Relaxed point defects in Zr5Ge3 (P63/mcm)

Each is one defect in a periodic cell, named by the atoms that it adds and removes. Nearby atoms may have rearranged, and its site needn't be the most stable one. Unless it was free, the lattice is the bulk crystal's, which may come from another functional.

One Zr vacancy (Ge18Zr29), relaxed in PBEsol:
47
Lattice="4.0067 -6.9398 5.5532 -8.0134 0 5.5532 -4.0067 -6.9398 -5.5532" pbc="T T T"
Ge -1.565 -11.177 -1.361
Zr -2.995 -8.691 -1.375
Ge -8.903 -6.945 -1.379
Zr -6.019 -6.942 -1.383
Zr -2.981 -5.176 -1.4
Ge -1.572 -2.684 -1.415
Zr -8.013 -9.253 0.021
Zr -7.997 -4.636 0
Zr 0 -4.608 0
Zr -1.01 -12.128 1.375
Ge -6.475 -11.176 1.415
Ge -2.448 -9.646 1.361
Zr -5.021 -8.71 1.4
Ge -7.117 -6.959 1.415
Zr -9.98 -6.933 1.4
Zr -1.984 -6.941 1.375
Ge 0.884 -6.936 1.361
Zr -5.011 -5.196 1.383
Ge -2.453 -4.238 1.379
Ge -6.451 -2.697 1.379
Zr -1.008 -1.741 1.383
Zr 0 -9.253 2.601
Zr -4.007 -11.57 2.777
Zr -8.01 -4.624 2.777
Zr -0.004 -4.624 2.777
Zr -4.007 -2.313 2.777
Zr -8.013 -9.253 2.953
Ge -1.538 -11.176 4.138
Ge -0.896 -6.959 4.138
Zr -7.003 -12.128 4.178
Ge -5.565 -9.646 4.192
Zr -2.992 -8.71 4.153
Ge -8.897 -6.936 4.192
Zr -6.029 -6.941 4.178
Zr 1.966 -6.933 4.153
Zr -3.003 -5.196 4.17
Ge -5.561 -4.238 4.174
Ge -1.563 -2.697 4.174
Zr -7.005 -1.741 4.17
Zr 0 -9.253 5.532
Zr -0.016 -4.636 5.553
Ge -6.449 -11.177 6.915
Zr -5.018 -8.691 6.928
Zr -1.994 -6.942 6.936
Ge 0.89 -6.945 6.932
Zr -5.033 -5.176 6.953
Ge -6.441 -2.684 6.968

One Ge vacancy (Ge17Zr30), relaxed in PBEsol:
47
Lattice="4.0067 -6.9398 5.5532 -8.0134 0 5.5532 -4.0067 -6.9398 -5.5532" pbc="T T T"
Zr -6.006 -6.94 -1.48
Ge -1.555 -11.17 -1.411
Zr -2.995 -8.685 -1.39
Ge -8.909 -6.94 -1.38
Zr -2.995 -5.194 -1.39
Ge -1.555 -2.71 -1.411
Zr -4.012 -11.552 -0.002
Zr -7.995 -9.188 0
Zr -7.995 -4.691 0
Zr -4.012 -2.328 -0.002
Zr -1.015 -12.117 1.377
Ge -6.46 -11.157 1.386
Ge -2.473 -9.627 1.39
Zr -5.041 -8.633 1.396
Zr -10.035 -6.94 1.39
Zr -1.956 -6.94 1.374
Ge 0.899 -6.94 1.418
Zr -5.041 -5.246 1.396
Ge -2.473 -4.253 1.39
Ge -6.46 -2.723 1.386
Zr -1.015 -1.762 1.377
Zr -4.01 -11.56 2.781
Zr -0.007 -9.263 2.771
Zr -7.991 -9.188 2.777
Zr -7.991 -4.691 2.777
Zr -0.007 -4.617 2.771
Zr -4.01 -2.32 2.781
Zr -7.002 -12.112 4.157
Ge -1.555 -11.2 4.169
Ge -5.548 -9.632 4.178
Zr -2.98 -8.701 4.172
Ge -8.896 -6.94 4.152
Ge -0.889 -6.94 4.163
Zr 1.996 -6.94 4.157
Zr -2.98 -5.178 4.172
Ge -5.548 -4.248 4.178
Ge -1.555 -2.679 4.169
Zr -7.002 -1.767 4.157
Zr -5.994 -6.94 4.263
Zr -8.015 -9.254 5.546
Zr -8.015 -4.625 5.546
Ge -6.446 -11.185 6.937
Zr -5.019 -8.71 6.939
Zr -1.985 -6.94 6.944
Ge 0.886 -6.94 6.905
Zr -5.019 -5.169 6.939
Ge -6.446 -2.694 6.937
